Relaxed surfaces of LuZrCdTl5 (P4/mmm)

Miller indices refer to the conventional cell with roughly a = 4.6 Å, c = 9.1 Å. A slab's termination, or an adsorbate's site, needn't be the most stable one. Unless it was free, the lattice is the bulk crystal's, which may come from another functional.

A (112) slab (4 Cd, 4 Lu, 20 Tl and 4 Zr atoms), relaxed in r2SCAN:
32
Lattice="6.5516 0 0 0 11.1761 0 0 0 23.3305" pbc="T T F"
Tl 1.634 4.434 7.34
Tl 4.917 4.434 7.34
Tl 3.276 7.35 7.339
Tl 1.622 10.276 7.435
Tl 4.93 10.276 7.435
Cd 0 1.742 7.59
Lu 0 7.378 7.823
Zr 3.276 1.747 7.903
Tl 0 5.382 10.206
Tl 1.637 2.539 10.281
Tl 4.914 2.539 10.281
Tl 1.666 8.343 10.274
Tl 4.886 8.343 10.274
Cd 3.276 10.995 10.278
Lu 3.276 5.41 10.494
Zr 0 11.016 10.522
Lu 0 3.5 12.837
Zr 3.276 9.07 12.808
Tl 1.639 6.37 13.05
Tl 4.913 6.37 13.05
Tl 1.61 0.567 13.056
Tl 4.942 0.567 13.056
Tl 3.276 3.527 13.125
Cd 0 9.091 13.053
Zr 0 7.163 15.427
Lu 3.276 1.532 15.507
Cd 3.276 7.167 15.741
Tl 1.654 9.81 15.895
Tl 4.897 9.81 15.895
Tl 0 1.56 15.991
Tl 1.641 4.475 15.991
Tl 4.91 4.475 15.991

A (100) slab (3 Cd, 3 Lu, 15 Tl and 3 Zr atoms), relaxed in r2SCAN with the first 8 atoms held:
24
Lattice="4.6327 0 0 0 9.0543 0 0 0 26.8217" pbc="T T F"
Lu 0 0 12.253
Tl 2.316 2.373 12.253
Zr 0 4.527 12.253
Tl 2.316 6.681 12.253
Tl 2.316 0 14.569
Tl 0 2.373 14.569
Cd 2.316 4.527 14.569
Tl 0 6.681 14.569
Tl 2.316 2.44 7.325
Tl 2.316 6.615 7.325
Lu 0 0 7.854
Zr 0 4.527 7.853
Tl 2.316 0 9.916
Tl 0 2.365 9.93
Cd 2.316 4.527 9.908
Tl 0 6.689 9.93
Lu 0 0 16.71
Zr 0 4.527 16.732
Tl 2.316 2.3 17.046
Tl 2.316 6.754 17.046
Cd 2.316 4.527 19.049
Tl 2.316 0 19.495
Tl 0 2.417 19.549
Tl 0 6.638 19.549

A (001) slab (2 Cd, 2 Lu, 10 Tl and 2 Zr atoms), relaxed in r2SCAN with the first 8 atoms held:
16
Lattice="4.6327 0 0 0 4.6327 0 0 0 30.9752" pbc="T T F"
Tl 2.316 0 11.927
Tl 0 2.316 11.927
Lu 0 0 14.301
Tl 2.316 2.316 14.301
Tl 2.316 0 16.674
Tl 0 2.316 16.674
Zr 0 0 18.828
Cd 2.316 2.316 18.828
Tl 2.316 0 7.482
Tl 0 2.316 7.482
Cd 2.316 2.316 9.692
Zr 0 0 9.928
Tl 2.316 0 21.002
Tl 0 2.316 21.002
Lu 0 0 23.118
Tl 2.316 2.316 23.641

A (113) slab (10 Cd, 10 Lu, 50 Tl and 10 Zr atoms), relaxed in r2SCAN with the first 28 atoms held:
80
Lattice="6.5516 0 0 0 26.7252 0 0 0 26.3382" pbc="T T F"
Tl 1.638 5.731 11.424
Tl 4.914 5.731 11.424
Tl 1.638 19.094 11.424
Tl 4.914 19.094 11.424
Tl 0 8.544 12.059
Lu 3.276 8.544 12.059
Lu 0 21.907 12.059
Tl 3.276 21.907 12.059
Tl 1.638 11.357 12.695
Tl 4.914 11.357 12.695
Tl 1.638 24.72 12.695
Tl 4.914 24.72 12.695
Cd 0 0.658 13.169
Zr 3.276 0.658 13.169
Zr 0 14.021 13.169
Cd 3.276 14.021 13.169
Tl 1.638 3.322 13.643
Tl 4.914 3.322 13.643
Tl 1.638 16.685 13.643
Tl 4.914 16.685 13.643
Lu 0 6.135 14.279
Tl 3.276 6.135 14.279
Tl 0 19.498 14.279
Lu 3.276 19.498 14.279
Tl 1.638 8.948 14.915
Tl 4.914 8.948 14.915
Tl 1.638 22.31 14.915
Tl 4.914 22.31 14.915
Tl 3.276 0.096 7.521
Lu 0 0.31 7.993
Tl 1.688 2.997 7.994
Tl 4.864 2.997 7.994
Tl 1.659 16.672 8.383
Tl 4.892 16.672 8.383
Cd 3.276 19.251 8.471
Cd 0 5.479 8.592
Tl 1.592 8.175 8.899
Tl 4.96 8.175 8.899
Tl 1.656 21.738 8.931
Tl 4.896 21.738 8.931
Zr 3.276 5.53 8.968
Zr 0 19.097 8.955
Tl 3.276 10.939 9.582
Tl 0 24.342 9.591
Lu 3.276 24.394 9.957
Lu 0 10.915 10.056
Tl 1.627 13.714 10.178
Tl 4.924 13.714 10.178
Tl 1.693 0.498 10.492
Tl 4.859 0.498 10.492
Cd 3.276 3.088 10.866
Cd 0 16.334 11.001
Zr 3.276 16.32 11.017
Zr 0 3.052 11.081
Cd 0 11.708 15.337
Zr 3.276 11.722 15.321
Zr 0 24.99 15.257
Cd 3.276 24.954 15.473
Tl 1.693 0.818 15.846
Tl 4.859 0.818 15.846
Tl 1.627 14.328 16.16
Tl 4.924 14.328 16.16
Lu 0 17.127 16.282
Lu 3.276 3.648 16.381
Tl 0 3.7 16.747
Tl 3.276 17.103 16.756
Tl 1.656 6.304 17.407
Tl 4.896 6.304 17.407
Zr 0 8.945 17.383
Tl 1.592 19.867 17.439
Tl 4.96 19.867 17.439
Zr 3.276 22.512 17.37
Cd 0 22.563 17.746
Cd 3.276 8.791 17.867
Tl 1.659 11.37 17.956
Tl 4.892 11.37 17.956
Lu 0 1.007 18.346
Tl 1.688 25.045 18.345
Tl 4.864 25.045 18.345
Tl 3.276 1.221 18.818
